Relaxed surfaces of IrPt3Ge4 (P21/m)

Miller indices refer to the conventional cell with roughly a = 5.7 Å, b = 3.6 Å, c = 12.3 Å, beta = 90.1°. A slab's termination, or an adsorbate's site, needn't be the most stable one. Unless it was free, the lattice is the bulk crystal's, which may come from another functional.

A (001) slab (8 Ge, 2 Ir and 6 Pt atoms), relaxed in RPBE:
16
Lattice="3.7796 0 0 0 5.7114 0 0 0 25.7216" pbc="T T F"
Ge 0.945 4.613 7.021
Pt 2.835 2.91 8.06
Pt 2.835 5.7 8.358
Ge 0.945 1.66 9.089
Ge 2.835 4.087 10.318
Ir 0.945 0.034 10.997
Pt 0.945 2.877 11.56
Ge 2.835 1.078 12.327
Ge 0.945 4.681 13.394
Pt 2.835 2.882 14.161
Ir 2.835 0.014 14.725
Ge 0.945 1.672 15.404
Ge 2.835 4.099 16.633
Pt 0.945 0.059 17.364
Pt 0.945 2.849 17.662
Ge 2.835 1.146 18.7

A (001) slab with H added as an adsorbate (16 Ge, 1 H, 4 Ir and 12 Pt atoms), relaxed in RPBE with the first 16 atoms held:
33
Lattice="3.7796 5.7114 0 -3.7796 5.7114 0 0 0 25.7216" pbc="T T F"
Ge -2.835 4.613 5.771
Ge 0.945 4.613 5.771
Pt -0.945 2.91 6.81
Pt -0.945 8.621 6.81
Pt -0.945 5.7 7.108
Pt 2.835 5.7 7.108
Ge 0.945 1.66 7.839
Ge 0.945 7.371 7.839
Ge -0.945 4.087 9.068
Ge -0.945 9.798 9.068
Ir -2.835 5.745 9.747
Ir 0.945 5.745 9.747
Pt 0.945 2.877 10.31
Pt 0.945 8.589 10.31
Ge -0.945 6.789 11.077
Ge 2.835 6.789 11.077
Ge -2.835 4.683 12.139
Ge 0.939 4.683 12.138
Pt -0.949 2.873 12.906
Pt -0.947 8.585 12.933
Ir -0.948 5.693 13.48
Ir 2.83 5.724 13.473
Ge 0.94 1.66 14.14
Ge 0.943 7.372 14.142
Ge -0.95 4.008 15.405
Ge -0.949 9.817 15.353
Pt -2.867 5.721 16.08
Pt 0.966 5.719 16.081
Pt 1.036 2.802 16.443
Pt 0.845 8.514 16.445
Ge -0.95 6.77 17.35
Ge 2.83 6.934 17.379
H -0.948 6.668 18.911

A (001) slab with H added as an adsorbate (16 Ge, 1 H, 4 Ir and 12 Pt atoms), relaxed in RPBE with the first 16 atoms held:
33
Lattice="3.7796 5.7114 0 -3.7796 5.7114 0 0 0 25.7216" pbc="T T F"
Ge -2.835 4.613 5.771
Ge 0.945 4.613 5.771
Pt -0.945 2.91 6.81
Pt -0.945 8.621 6.81
Pt -0.945 5.7 7.108
Pt 2.835 5.7 7.108
Ge 0.945 1.66 7.839
Ge 0.945 7.371 7.839
Ge -0.945 4.087 9.068
Ge -0.945 9.798 9.068
Ir -2.835 5.745 9.747
Ir 0.945 5.745 9.747
Pt 0.945 2.877 10.31
Pt 0.945 8.589 10.31
Ge -0.945 6.789 11.077
Ge 2.835 6.789 11.077
Ge -2.835 4.69 12.14
Ge 0.945 4.697 12.144
Pt -0.935 2.883 12.885
Pt -0.957 8.595 12.885
Ir -0.953 5.724 13.494
Ir 2.843 5.723 13.494
Ge 0.944 7.405 14.137
Ge 0.944 1.674 14.158
Ge -0.906 4.052 15.319
Ge -0.983 9.761 15.321
Pt 0.947 5.828 16.084
Pt -2.833 5.751 16.168
Pt 0.943 2.84 16.438
Pt 0.947 8.617 16.527
H -2.834 4.491 17.41
Ge -0.903 6.952 17.45
Ge 2.795 6.949 17.452

A (001) slab with S added as an adsorbate (16 Ge, 4 Ir, 12 Pt and 1 S atoms), relaxed in RPBE with the first 16 atoms held:
33
Lattice="3.7796 5.7114 0 -3.7796 5.7114 0 0 0 25.7216" pbc="T T F"
Ge -2.835 4.613 5.771
Ge 0.945 4.613 5.771
Pt -0.945 2.91 6.81
Pt -0.945 8.621 6.81
Pt -0.945 5.7 7.108
Pt 2.835 5.7 7.108
Ge 0.945 1.66 7.839
Ge 0.945 7.371 7.839
Ge -0.945 4.087 9.068
Ge -0.945 9.798 9.068
Ir -2.835 5.745 9.747
Ir 0.945 5.745 9.747
Pt 0.945 2.877 10.31
Pt 0.945 8.589 10.31
Ge -0.945 6.789 11.077
Ge 2.835 6.789 11.077
Ge -2.825 4.695 12.142
Ge 0.935 4.695 12.142
Pt -0.945 2.878 12.84
Pt -0.945 8.588 12.921
Ir -0.945 5.714 13.506
Ir 2.835 5.729 13.46
Ge 0.932 1.699 14.183
Ge 0.958 7.41 14.183
Ge -0.945 3.924 15.301
Ge -0.945 9.802 15.291
Pt -2.87 5.738 16.089
Pt 0.98 5.738 16.089
Pt 1.012 2.855 16.494
Pt 0.878 8.566 16.494
Ge 2.835 6.984 17.236
Ge -0.945 6.123 17.657
S -0.945 8.388 18.181

A (001) slab with S added as an adsorbate (16 Ge, 4 Ir, 12 Pt and 1 S atoms), relaxed in RPBE with the first 16 atoms held:
33
Lattice="3.7796 5.7114 0 -3.7796 5.7114 0 0 0 25.7216" pbc="T T F"
Ge -2.835 4.613 5.771
Ge 0.945 4.613 5.771
Pt -0.945 2.91 6.81
Pt -0.945 8.621 6.81
Pt -0.945 5.7 7.108
Pt 2.835 5.7 7.108
Ge 0.945 1.66 7.839
Ge 0.945 7.371 7.839
Ge -0.945 4.087 9.068
Ge -0.945 9.798 9.068
Ir -2.835 5.745 9.747
Ir 0.945 5.745 9.747
Pt 0.945 2.877 10.31
Pt 0.945 8.589 10.31
Ge -0.945 6.789 11.077
Ge 2.835 6.789 11.077
Ge -2.833 4.688 12.145
Ge 0.939 4.719 12.139
Pt -0.962 2.868 12.889
Pt -0.948 8.597 12.867
Ir -0.934 5.714 13.495
Ir 2.836 5.724 13.482
Ge 0.953 1.729 14.113
Ge 0.93 7.418 14.238
Ge -0.896 3.984 15.323
Ge -1.064 9.758 15.306
Pt -2.692 5.711 15.872
Pt 0.953 5.781 16.165
Pt 0.912 2.755 16.479
Pt 0.796 8.629 16.526
Ge 2.968 6.616 17.515
Ge -0.925 6.91 17.51
S -3.04 4.738 18.131

A (001) slab (16 Ge, 4 Ir and 12 Pt atoms), relaxed in RPBE with the first 16 atoms held:
32
Lattice="3.7796 5.7114 0 -3.7796 5.7114 0 0 0 25.7216" pbc="T T F"
Ge -2.835 4.613 5.771
Ge 0.945 4.613 5.771
Pt -0.945 2.91 6.81
Pt -0.945 8.621 6.81
Pt -0.945 5.7 7.108
Pt 2.835 5.7 7.108
Ge 0.945 1.66 7.839
Ge 0.945 7.371 7.839
Ge -0.945 4.087 9.068
Ge -0.945 9.798 9.068
Ir -2.835 5.745 9.747
Ir 0.945 5.745 9.747
Pt 0.945 2.877 10.31
Pt 0.945 8.589 10.31
Ge -0.945 6.789 11.077
Ge 2.835 6.789 11.077
Ge -2.837 4.673 12.143
Ge 0.948 4.673 12.143
Pt -0.945 2.871 12.918
Pt -0.945 8.582 12.897
Ir -0.945 5.704 13.475
Ir 2.835 5.715 13.477
Ge 0.954 1.657 14.147
Ge 0.936 7.369 14.147
Ge -0.945 4.055 15.386
Ge -0.945 9.811 15.381
Pt -2.808 5.748 16.105
Pt 0.918 5.748 16.105
Pt 0.967 2.827 16.402
Pt 0.923 8.538 16.402
Ge 2.835 6.823 17.418
Ge -0.945 6.859 17.469

A (012) slab (24 Ge, 6 Ir and 18 Pt atoms), relaxed in RPBE:
48
Lattice="5.7114 0 0 -0.0477 14.6163 0 0 0 23.0368" pbc="T T F"
Ge 1.096 1.865 7.14
Ge 1.815 5.547 7.246
Ge 1.76 12.784 7.154
Ge 0.985 9.173 7.412
Pt 0.019 14.314 8.242
Pt 2.867 3.368 8.283
Ir 0.058 7.025 8.306
Pt 2.899 10.665 8.287
Pt 2.837 0.362 8.392
Pt 0.084 4.009 8.413
Pt 2.862 7.641 8.422
Ir 0.081 11.31 8.401
Ge 4.698 1.85 9.145
Ge 3.928 12.813 9.146
Ge 3.973 5.522 9.222
Ge 4.694 9.166 9.299
Ge 1.188 0 10.449
Ge 1.574 10.948 10.407
Ge 1.698 3.651 10.468
Ge 1.068 7.329 10.506
Ir 0.016 5.241 11.411
Pt 5.669 2.059 11.516
Pt 2.79 8.92 11.48
Pt -0.005 12.558 11.521
Pt 2.851 12.994 11.478
Pt 2.813 1.622 11.558
Pt 2.873 5.696 11.557
Ir 5.647 9.375 11.626
Ge 4.596 7.287 12.531
Ge 4.524 0 12.588
Ge 4.09 3.668 12.63
Ge 3.966 10.966 12.569
Ge 0.97 5.45 13.738
Ge 1.691 9.094 13.815
Ge 1.736 1.803 13.891
Ge 0.966 12.767 13.891
Ir 5.582 3.307 14.635
Pt 2.802 6.976 14.615
Pt 5.579 10.608 14.624
Pt 2.827 14.255 14.644
Ir 5.606 7.591 14.731
Pt 5.644 0.303 14.795
Pt 2.765 3.952 14.75
Pt 2.796 11.248 14.754
Ge 4.679 5.443 15.625
Ge 3.849 9.069 15.79
Ge 3.904 1.832 15.883
Ge 4.568 12.751 15.897

A (012) slab with H added as an adsorbate (48 Ge, 1 H, 12 Ir and 36 Pt atoms), relaxed in RPBE with the first 48 atoms held:
97
Lattice="11.4227 0 0 -0.0477 14.6163 0 0 0 23.0368" pbc="T T F"
Ge 1.096 1.865 5.89
Ge 6.807 1.865 5.89
Ge 1.76 12.784 5.904
Ge 7.471 12.784 5.904
Ge 1.815 5.547 5.996
Ge 7.526 5.547 5.996
Ge 0.985 9.173 6.162
Ge 6.696 9.173 6.162
Pt 2.867 3.368 7.033
Pt 8.579 3.368 7.033
Pt 2.899 10.665 7.037
Pt 8.61 10.665 7.037
Pt 0.019 14.314 6.992
Pt 5.731 14.314 6.992
Pt 2.837 0.362 7.142
Pt 8.549 0.362 7.142
Ir 0.058 7.025 7.056
Ir 5.77 7.025 7.056
Pt 0.084 4.009 7.163
Pt 5.796 4.009 7.163
Pt 2.862 7.641 7.172
Pt 8.573 7.641 7.172
Ir 0.081 11.31 7.151
Ir 5.793 11.31 7.151
Ge 4.698 1.85 7.895
Ge 10.409 1.85 7.895
Ge 3.928 12.813 7.896
Ge 9.639 12.813 7.896
Ge 3.973 5.522 7.972
Ge 9.684 5.522 7.972
Ge 4.694 9.166 8.049
Ge 10.405 9.166 8.049
Ge 1.188 0 9.199
Ge 6.899 0 9.199
Ge 1.698 3.651 9.218
Ge 7.409 3.651 9.218
Ge 1.574 10.948 9.157
Ge 7.285 10.948 9.157
Ge 1.068 7.329 9.256
Ge 6.779 7.329 9.256
Ir 0.016 5.241 10.161
Ir 5.728 5.241 10.161
Pt 2.79 8.92 10.23
Pt 8.502 8.92 10.23
Pt 2.813 1.622 10.308
Pt 8.524 1.622 10.308
Pt -0.005 12.558 10.271
Pt 5.706 12.558 10.271
Pt 2.849 12.998 10.233
Pt 8.559 12.998 10.23
Pt 5.669 2.065 10.268
Pt 11.381 2.051 10.262
Pt 2.876 5.7 10.31
Pt 8.577 5.699 10.3
Ir 5.644 9.382 10.375
Ir 11.357 9.388 10.372
Ge 4.527 0.003 11.336
Ge 4.605 7.289 11.272
Ge 10.305 7.292 11.256
Ge 3.96 10.968 11.317
Ge 9.67 10.969 11.315
Ge 10.19 14.614 11.336
Ge 4.079 3.673 11.368
Ge 9.797 3.665 11.367
Ge 0.951 5.447 12.515
Ge 6.684 5.453 12.494
Ge 1.737 1.797 12.633
Ge 7.449 1.803 12.642
Ge 1.7 9.104 12.563
Ge 7.411 9.085 12.568
Ge 0.967 12.771 12.644
Ge 6.674 12.765 12.642
Pt 2.8 6.971 13.344
Ir 5.579 3.311 13.367
Ir 11.284 3.296 13.351
Pt 8.516 6.964 13.395
Ir 11.313 7.596 13.437
Pt 5.583 10.598 13.361
Pt 11.291 10.612 13.362
Pt 2.829 14.252 13.398
Pt 8.532 14.252 13.396
Pt 5.646 0.309 13.542
Pt 11.355 0.304 13.544
Pt 2.761 3.947 13.495
Pt 8.477 3.953 13.506
Ir 5.602 7.59 13.477
Pt 8.507 11.25 13.505
Pt 2.8 11.253 13.506
Ge 4.667 5.443 14.363
Ge 10.361 5.445 14.419
Ge 3.848 9.073 14.535
Ge 9.564 9.06 14.506
Ge 3.901 1.831 14.625
Ge 9.614 1.853 14.604
Ge 4.571 12.751 14.648
Ge 10.281 12.757 14.639
H 10.532 5.449 15.968

A (012) slab with H added as an adsorbate (48 Ge, 1 H, 12 Ir and 36 Pt atoms), relaxed in RPBE with the first 48 atoms held:
97
Lattice="11.4227 0 0 -0.0477 14.6163 0 0 0 23.0368" pbc="T T F"
Ge 1.096 1.865 5.89
Ge 6.807 1.865 5.89
Ge 1.76 12.784 5.904
Ge 7.471 12.784 5.904
Ge 1.815 5.547 5.996
Ge 7.526 5.547 5.996
Ge 0.985 9.173 6.162
Ge 6.696 9.173 6.162
Pt 2.867 3.368 7.033
Pt 8.579 3.368 7.033
Pt 2.899 10.665 7.037
Pt 8.61 10.665 7.037
Pt 0.019 14.314 6.992
Pt 5.731 14.314 6.992
Pt 2.837 0.362 7.142
Pt 8.549 0.362 7.142
Ir 0.058 7.025 7.056
Ir 5.77 7.025 7.056
Pt 0.084 4.009 7.163
Pt 5.796 4.009 7.163
Pt 2.862 7.641 7.172
Pt 8.573 7.641 7.172
Ir 0.081 11.31 7.151
Ir 5.793 11.31 7.151
Ge 4.698 1.85 7.895
Ge 10.409 1.85 7.895
Ge 3.928 12.813 7.896
Ge 9.639 12.813 7.896
Ge 3.973 5.522 7.972
Ge 9.684 5.522 7.972
Ge 4.694 9.166 8.049
Ge 10.405 9.166 8.049
Ge 1.188 0 9.199
Ge 6.899 0 9.199
Ge 1.698 3.651 9.218
Ge 7.409 3.651 9.218
Ge 1.574 10.948 9.157
Ge 7.285 10.948 9.157
Ge 1.068 7.329 9.256
Ge 6.779 7.329 9.256
Ir 0.016 5.241 10.161
Ir 5.728 5.241 10.161
Pt 2.79 8.92 10.23
Pt 8.502 8.92 10.23
Pt 2.813 1.622 10.308
Pt 8.524 1.622 10.308
Pt -0.005 12.558 10.271
Pt 5.706 12.558 10.271
Pt 2.853 13.008 10.234
Pt 8.565 13.001 10.232
Pt 5.671 2.077 10.34
Pt 11.377 2.063 10.271
Pt 2.87 5.721 10.298
Pt 8.582 5.701 10.311
Ir 5.646 9.385 10.372
Ir 11.356 9.386 10.375
Ge 4.528 0.006 11.345
Ge 10.243 0.003 11.34
Ge 4.015 3.69 11.342
Ge 4.598 7.295 11.278
Ge 10.315 7.29 11.271
Ge 3.957 10.968 11.311
Ge 9.67 10.967 11.317
Ge 9.801 3.674 11.373
Ge 0.986 5.437 12.477
Ge 6.655 5.452 12.512
Ge 1.755 1.812 12.648
Ge 7.469 1.762 12.62
Ge 1.684 9.104 12.558
Ge 7.404 9.095 12.567
Ge 0.97 12.767 12.635
Ge 6.681 12.754 12.642
Pt 2.792 6.983 13.306
Ir 5.674 3.278 13.384
Ir 11.309 3.302 13.382
Pt 8.507 6.977 13.371
Pt 5.573 10.596 13.362
Pt 11.292 10.612 13.376
Pt 8.549 14.235 13.403
Pt 2.831 14.254 13.388
Pt 11.372 0.303 13.546
Pt 8.497 3.931 13.492
Pt 2.817 3.96 13.512
Ir 5.603 7.586 13.475
Ir 11.312 7.59 13.476
Pt 2.795 11.244 13.502
Pt 8.514 11.246 13.509
Pt 5.643 0.278 13.558
Ge 10.393 5.44 14.339
Ge 4.603 5.507 14.477
Ge 3.848 9.063 14.545
Ge 9.559 9.069 14.531
Ge 3.893 1.835 14.644
Ge 9.632 1.82 14.63
Ge 4.565 12.74 14.646
Ge 10.297 12.746 14.652
H 5.985 3.429 14.947

A (012) slab with H added as an adsorbate (48 Ge, 1 H, 12 Ir and 36 Pt atoms), relaxed in RPBE with the first 48 atoms held:
97
Lattice="11.4227 0 0 -0.0477 14.6163 0 0 0 23.0368" pbc="T T F"
Ge 1.096 1.865 5.89
Ge 6.807 1.865 5.89
Ge 1.76 12.784 5.904
Ge 7.471 12.784 5.904
Ge 1.815 5.547 5.996
Ge 7.526 5.547 5.996
Ge 0.985 9.173 6.162
Ge 6.696 9.173 6.162
Pt 2.867 3.368 7.033
Pt 8.579 3.368 7.033
Pt 2.899 10.665 7.037
Pt 8.61 10.665 7.037
Pt 0.019 14.314 6.992
Pt 5.731 14.314 6.992
Pt 2.837 0.362 7.142
Pt 8.549 0.362 7.142
Ir 0.058 7.025 7.056
Ir 5.77 7.025 7.056
Pt 0.084 4.009 7.163
Pt 5.796 4.009 7.163
Pt 2.862 7.641 7.172
Pt 8.573 7.641 7.172
Ir 0.081 11.31 7.151
Ir 5.793 11.31 7.151
Ge 4.698 1.85 7.895
Ge 10.409 1.85 7.895
Ge 3.928 12.813 7.896
Ge 9.639 12.813 7.896
Ge 3.973 5.522 7.972
Ge 9.684 5.522 7.972
Ge 4.694 9.166 8.049
Ge 10.405 9.166 8.049
Ge 1.188 0 9.199
Ge 6.899 0 9.199
Ge 1.698 3.651 9.218
Ge 7.409 3.651 9.218
Ge 1.574 10.948 9.157
Ge 7.285 10.948 9.157
Ge 1.068 7.329 9.256
Ge 6.779 7.329 9.256
Ir 0.016 5.241 10.161
Ir 5.728 5.241 10.161
Pt 2.79 8.92 10.23
Pt 8.502 8.92 10.23
Pt 2.813 1.622 10.308
Pt 8.524 1.622 10.308
Pt -0.005 12.558 10.271
Pt 5.706 12.558 10.271
Pt 2.852 13.005 10.229
Pt 8.563 12.997 10.229
Pt 5.668 2.064 10.265
Pt 11.38 2.06 10.267
Pt 2.88 5.715 10.305
Pt 8.586 5.699 10.304
Ir 5.647 9.387 10.388
Ir 11.353 9.381 10.378
Ge 4.529 0.008 11.339
Ge 10.238 0.004 11.336
Ge 4.614 7.297 11.319
Ge 10.309 7.287 11.279
Ge 3.952 10.97 11.323
Ge 9.668 10.967 11.313
Ge 4.079 3.679 11.37
Ge 9.795 3.673 11.372
Ge 0.983 5.46 12.476
Ge 6.674 5.478 12.485
Ge 1.737 1.806 12.634
Ge 7.443 1.815 12.639
Ge 1.69 9.111 12.553
Ge 7.364 9.09 12.559
Ge 0.97 12.775 12.641
Ge 6.673 12.776 12.638
Pt 2.825 6.991 13.31
Pt 8.519 6.976 13.331
Ir 5.577 3.333 13.379
Ir 11.295 3.317 13.374
Pt 5.565 10.627 13.372
Pt 11.284 10.617 13.361
Pt 2.826 14.263 13.407
Pt 8.538 14.261 13.387
Pt 5.644 0.318 13.55
Pt 11.356 0.312 13.545
Pt 2.766 3.948 13.51
Pt 8.475 3.957 13.496
Ir 11.324 7.603 13.476
Pt 2.792 11.254 13.515
Pt 8.498 11.251 13.498
Ir 5.612 7.63 13.717
Ge 4.663 5.454 14.368
Ge 10.397 5.452 14.357
Ge 9.561 9.079 14.517
Ge 3.904 1.844 14.634
Ge 9.62 1.847 14.632
Ge 3.784 9.086 14.623
Ge 4.571 12.757 14.647
Ge 10.275 12.759 14.635
H 6.414 8.069 15.054

A (012) slab with S added as an adsorbate (48 Ge, 12 Ir, 36 Pt and 1 S atoms), relaxed in RPBE with the first 48 atoms held:
97
Lattice="11.4227 0 0 -0.0477 14.6163 0 0 0 23.0368" pbc="T T F"
Ge 1.096 1.865 5.89
Ge 6.807 1.865 5.89
Ge 1.76 12.784 5.904
Ge 7.471 12.784 5.904
Ge 1.815 5.547 5.996
Ge 7.526 5.547 5.996
Ge 0.985 9.173 6.162
Ge 6.696 9.173 6.162
Pt 2.867 3.368 7.033
Pt 8.579 3.368 7.033
Pt 2.899 10.665 7.037
Pt 8.61 10.665 7.037
Pt 0.019 14.314 6.992
Pt 5.731 14.314 6.992
Pt 2.837 0.362 7.142
Pt 8.549 0.362 7.142
Ir 0.058 7.025 7.056
Ir 5.77 7.025 7.056
Pt 0.084 4.009 7.163
Pt 5.796 4.009 7.163
Pt 2.862 7.641 7.172
Pt 8.573 7.641 7.172
Ir 0.081 11.31 7.151
Ir 5.793 11.31 7.151
Ge 4.698 1.85 7.895
Ge 10.409 1.85 7.895
Ge 3.928 12.813 7.896
Ge 9.639 12.813 7.896
Ge 3.973 5.522 7.972
Ge 9.684 5.522 7.972
Ge 4.694 9.166 8.049
Ge 10.405 9.166 8.049
Ge 1.188 0 9.199
Ge 6.899 0 9.199
Ge 1.698 3.651 9.218
Ge 7.409 3.651 9.218
Ge 1.574 10.948 9.157
Ge 7.285 10.948 9.157
Ge 1.068 7.329 9.256
Ge 6.779 7.329 9.256
Ir 0.016 5.241 10.161
Ir 5.728 5.241 10.161
Pt 2.79 8.92 10.23
Pt 8.502 8.92 10.23
Pt 2.813 1.622 10.308
Pt 8.524 1.622 10.308
Pt -0.005 12.558 10.271
Pt 5.706 12.558 10.271
Pt 2.85 13.008 10.229
Pt 5.658 2.075 10.265
Pt 11.369 2.058 10.253
Pt 2.869 5.698 10.303
Pt 8.584 5.674 10.322
Pt 8.57 13.008 10.256
Ir 5.643 9.383 10.375
Ir 11.353 9.373 10.378
Ge 4.524 0 11.335
Ge 4.597 7.286 11.27
Ge 10.292 7.284 11.286
Ge 3.952 10.971 11.311
Ge 9.676 10.973 11.327
Ge 10.237 -0.001 11.431
Ge 4.077 3.686 11.38
Ge 9.827 3.666 11.45
Ge 0.925 5.444 12.514
Ge 6.698 5.44 12.489
Ge 7.377 9.115 12.548
Ge 1.668 1.829 12.561
Ge 7.401 1.821 12.564
Ge 1.668 9.109 12.565
Ge 0.924 12.803 12.646
Ge 6.695 12.799 12.629
Pt 2.777 6.981 13.343
Ir 5.565 3.328 13.38
Pt 8.475 7.01 13.369
Pt 5.561 10.636 13.358
Pt 11.27 10.632 13.38
Pt 2.795 14.291 13.379
Pt 5.631 0.316 13.548
Pt 2.747 3.937 13.509
Ir 5.588 7.6 13.472
Ir 11.289 7.612 13.486
Pt 2.77 11.271 13.491
Pt 8.48 11.255 13.507
Pt 8.505 14.317 13.519
Ir 11.3 3.36 13.556
Pt 8.47 3.9 13.586
Pt 11.345 0.299 13.662
Ge 4.649 5.464 14.354
Ge 10.309 5.499 14.403
Ge 3.834 9.088 14.523
Ge 3.851 1.834 14.579
Ge 9.542 9.089 14.564
Ge 4.549 12.767 14.617
Ge 10.233 12.733 14.692
Ge 9.151 1.809 14.953
S 0.017 1.921 15.469

A (012) slab with S added as an adsorbate (48 Ge, 12 Ir, 36 Pt and 1 S atoms), relaxed in RPBE with the first 48 atoms held:
97
Lattice="11.4227 0 0 -0.0477 14.6163 0 0 0 23.0368" pbc="T T F"
Ge 1.096 1.865 5.89
Ge 6.807 1.865 5.89
Ge 1.76 12.784 5.904
Ge 7.471 12.784 5.904
Ge 1.815 5.547 5.996
Ge 7.526 5.547 5.996
Ge 0.985 9.173 6.162
Ge 6.696 9.173 6.162
Pt 2.867 3.368 7.033
Pt 8.579 3.368 7.033
Pt 2.899 10.665 7.037
Pt 8.61 10.665 7.037
Pt 0.019 14.314 6.992
Pt 5.731 14.314 6.992
Pt 2.837 0.362 7.142
Pt 8.549 0.362 7.142
Ir 0.058 7.025 7.056
Ir 5.77 7.025 7.056
Pt 0.084 4.009 7.163
Pt 5.796 4.009 7.163
Pt 2.862 7.641 7.172
Pt 8.573 7.641 7.172
Ir 0.081 11.31 7.151
Ir 5.793 11.31 7.151
Ge 4.698 1.85 7.895
Ge 10.409 1.85 7.895
Ge 3.928 12.813 7.896
Ge 9.639 12.813 7.896
Ge 3.973 5.522 7.972
Ge 9.684 5.522 7.972
Ge 4.694 9.166 8.049
Ge 10.405 9.166 8.049
Ge 1.188 0 9.199
Ge 6.899 0 9.199
Ge 1.698 3.651 9.218
Ge 7.409 3.651 9.218
Ge 1.574 10.948 9.157
Ge 7.285 10.948 9.157
Ge 1.068 7.329 9.256
Ge 6.779 7.329 9.256
Ir 0.016 5.241 10.161
Ir 5.728 5.241 10.161
Pt 2.79 8.92 10.23
Pt 8.502 8.92 10.23
Pt 2.813 1.622 10.308
Pt 8.524 1.622 10.308
Pt -0.005 12.558 10.271
Pt 5.706 12.558 10.271
Pt 2.851 12.993 10.234
Pt 8.564 13.001 10.227
Pt 5.662 2.059 10.273
Pt 2.872 5.703 10.309
Pt 8.58 5.705 10.311
Pt 11.388 2.072 10.357
Ir 5.648 9.378 10.379
Ir 11.355 9.386 10.371
Ge 4.526 0.001 11.341
Ge 10.238 -0.001 11.347
Ge 4.603 7.288 11.278
Ge 10.302 7.299 11.273
Ge 3.962 10.965 11.321
Ge 9.67 10.97 11.314
Ge 4.081 3.671 11.386
Ge 9.745 3.674 11.364
Ge 6.688 5.445 12.484
Ge 0.959 5.455 12.476
Ge 1.769 1.754 12.619
Ge 7.462 1.805 12.65
Ge 1.685 9.094 12.555
Ge 7.401 9.082 12.567
Ge 6.664 12.756 12.637
Ge 0.959 12.763 12.652
Ir 11.364 3.264 13.31
Ir 5.587 3.296 13.385
Pt 2.789 6.974 13.358
Pt 8.476 6.998 13.438
Pt 5.578 10.595 13.379
Pt 11.285 10.599 13.362
Pt 2.837 14.229 13.407
Pt 8.533 14.239 13.357
Pt 5.655 0.299 13.545
Pt 2.771 3.938 13.5
Pt 8.496 3.954 13.511
Ir 5.591 7.576 13.493
Ir 11.299 7.589 13.471
Pt 2.795 11.244 13.508
Pt 8.5 11.245 13.499
Pt 11.338 0.289 13.568
Ge 4.679 5.426 14.354
Ge 10.309 5.496 14.426
Ge 3.833 9.063 14.525
Ge 9.558 9.089 14.546
Ge 3.925 1.805 14.651
Ge 9.627 1.866 14.682
Ge 4.578 12.734 14.663
Ge 10.255 12.752 14.65
S 0.162 4.095 15.617

A (012) slab with S added as an adsorbate (48 Ge, 12 Ir, 36 Pt and 1 S atoms), relaxed in RPBE with the first 48 atoms held:
97
Lattice="11.4227 0 0 -0.0477 14.6163 0 0 0 23.0368" pbc="T T F"
Ge 1.096 1.865 5.89
Ge 6.807 1.865 5.89
Ge 1.76 12.784 5.904
Ge 7.471 12.784 5.904
Ge 1.815 5.547 5.996
Ge 7.526 5.547 5.996
Ge 0.985 9.173 6.162
Ge 6.696 9.173 6.162
Pt 2.867 3.368 7.033
Pt 8.579 3.368 7.033
Pt 2.899 10.665 7.037
Pt 8.61 10.665 7.037
Pt 0.019 14.314 6.992
Pt 5.731 14.314 6.992
Pt 2.837 0.362 7.142
Pt 8.549 0.362 7.142
Ir 0.058 7.025 7.056
Ir 5.77 7.025 7.056
Pt 0.084 4.009 7.163
Pt 5.796 4.009 7.163
Pt 2.862 7.641 7.172
Pt 8.573 7.641 7.172
Ir 0.081 11.31 7.151
Ir 5.793 11.31 7.151
Ge 4.698 1.85 7.895
Ge 10.409 1.85 7.895
Ge 3.928 12.813 7.896
Ge 9.639 12.813 7.896
Ge 3.973 5.522 7.972
Ge 9.684 5.522 7.972
Ge 4.694 9.166 8.049
Ge 10.405 9.166 8.049
Ge 1.188 0 9.199
Ge 6.899 0 9.199
Ge 1.698 3.651 9.218
Ge 7.409 3.651 9.218
Ge 1.574 10.948 9.157
Ge 7.285 10.948 9.157
Ge 1.068 7.329 9.256
Ge 6.779 7.329 9.256
Ir 0.016 5.241 10.161
Ir 5.728 5.241 10.161
Pt 2.79 8.92 10.23
Pt 8.502 8.92 10.23
Pt 2.813 1.622 10.308
Pt 8.524 1.622 10.308
Pt -0.005 12.558 10.271
Pt 5.706 12.558 10.271
Pt 2.852 12.983 10.227
Pt 8.564 12.999 10.232
Pt 5.653 2.063 10.305
Pt 11.383 2.066 10.276
Pt 2.875 5.69 10.332
Pt 8.59 5.7 10.308
Ir 5.649 9.356 10.394
Ir 11.366 9.37 10.375
Ge 4.519 0.002 11.348
Ge 10.249 0.003 11.333
Ge 10.312 7.29 11.288
Ge 3.977 10.957 11.328
Ge 9.683 10.963 11.312
Ge 9.801 3.673 11.379
Ge 4.579 7.279 11.365
Ge 4.091 3.683 11.482
Ge 1.029 5.458 12.437
Ge 6.705 5.464 12.442
Ge 1.783 1.846 12.639
Ge 7.448 1.826 12.626
Ge 1.737 9.083 12.577
Ge 7.411 9.092 12.553
Ge 1.007 12.775 12.637
Ge 6.707 12.781 12.632
Pt 11.323 10.613 13.349
Ir 11.312 3.328 13.368
Pt 8.526 6.99 13.375
Pt 5.613 10.623 13.352
Pt 2.851 14.285 13.405
Pt 8.568 14.277 13.383
Pt 5.675 0.312 13.544
Pt 11.397 0.315 13.528
Ir 5.627 3.362 13.465
Pt 8.488 3.957 13.511
Pt 2.794 7.026 13.524
Ir 5.641 7.573 13.543
Ir 11.334 7.584 13.481
Pt 2.827 11.247 13.516
Pt 8.534 11.253 13.5
Pt 2.782 3.923 13.629
Ge 10.42 5.448 14.33
Ge 9.594 9.085 14.523
Ge 9.648 1.839 14.612
Ge 3.945 9.104 14.6
Ge 10.315 12.763 14.628
Ge 3.975 1.843 14.679
Ge 4.589 12.763 14.665
Ge 5.094 5.446 14.755
S 2.884 5.528 15.464
